Relaxed crystal structures

Ge9N10 (P63/m), relaxed in r2SCAN:
{"group": "P6_3/m", "cell": {"a": 14.907, "c": 3.069}, "sites": [["Ge", "6h", 0.6089, 0.1912, 0.25], ["Ge", "6h", 0.7385, 0.1011, 0.75], ["Ge", "6h", 0.3897, 0.1129, 0.75], ["N", "6h", 0.6413, 0.1457, 0.75], ["N", "6h", 0.4668, 0.1348, 0.25], ["N", "6h", 0.7178, 0.0237, 0.25], ["N", "2d", "2/3", "1/3", 0.25]]}

Ge3N4 (P-6), relaxed in r2SCAN:
{"group": "P-6", "cell": {"a": 8.326, "c": 3.065}, "sites": [["Ge", "3j", 0.0934, 0.2499, 0], ["Ge", "3k", 0.4192, 0.2568, 0.5], ["N", "3j", 0.3472, 0.3309, 0], ["N", "3k", 0.3014, 0.9935, 0.5], ["N", "1a", 0, 0, 0], ["N", "1f", "2/3", "1/3", 0.5]]}

ZnGeN2 (P-62m), relaxed in r2SCAN:
{"group": "P-62m", "cell": {"a": 7.803, "c": 3.122}, "sites": [["Zn", "3f", 0.3869, 0, 0], ["Ge", "3g", 0.7545, 0, 0.5], ["N", "3f", 0.6275, 0, 0], ["N", "3g", 0.2311, 0, 0.5]]}

MgGeN2 (P-6), relaxed in r2SCAN:
{"group": "P-6", "cell": {"a": 7.833, "c": 3.18}, "sites": [["Ge", "3j", 0.2445, 0.2341, 0], ["N", "3j", 0.2235, 0.9836, 0], ["N", "3k", 0.3937, 0.3344, 0.5], ["Mg", "3k", 0.4062, 0.053, 0.5]]}

Ge6N7 (P6/m), relaxed in r2SCAN:
{"group": "P6/m", "cell": {"a": 14.772, "c": 3.052}, "sites": [["Ge", "6j", 0.7487, 0.2735, 0], ["Ge", "6k", 0.5617, 0.0939, 0.5], ["N", "6j", 0.6457, 0.1319, 0], ["N", "6k", 0.4873, 0.1688, 0.5], ["N", "2c", "2/3", "1/3", 0]]}

Ge3N4 (P63/m), relaxed in r2SCAN:
{"group": "P6_3/m", "cell": {"a": 16.399, "c": 3.074}, "sites": [["Ge", "6h", 0.1113, 0.1982, 0.25], ["Ge", "6h", 0.2873, 0.4069, 0.25], ["Ge", "6h", 0.0815, 0.3763, 0.25], ["Ge", "6h", 0.2444, 0.5418, 0.75], ["N", "6h", 0.1632, 0.0169, 0.25], ["N", "6h", 0.158, 0.3244, 0.25], ["N", "6h", 0.3477, 0.3378, 0.25], ["N", "6h", 0.1717, 0.5047, 0.25], ["N", "6h", 0.3142, 0.4788, 0.75], ["N", "2d", "1/3", "2/3", 0.75]]}

ZnGe8N10 (R-3), relaxed in r2SCAN:
{"group": "R-3", "cell": {"a": 29.952, "c": 3.08}, "sites": [["Zn", "9e", 0.5, 0, 0], ["Ge", "18f", 0.0878, 0.0997, 0.25], ["Ge", "18f", 0.2044, 0.1922, 0.2525], ["Ge", "18f", 0.1142, 0.2164, 0.2478], ["Ge", "18f", 0.2318, 0.2953, 0.758], ["N", "18f", 0.0704, 0.9757, 0.25], ["N", "18f", 0.134, 0.1681, 0.2499], ["N", "18f", 0.2158, 0.1368, 0.2524], ["N", "18f", 0.178, 0.2785, 0.2524], ["N", "18f", 0.23, 0.23, 0.7526]]}
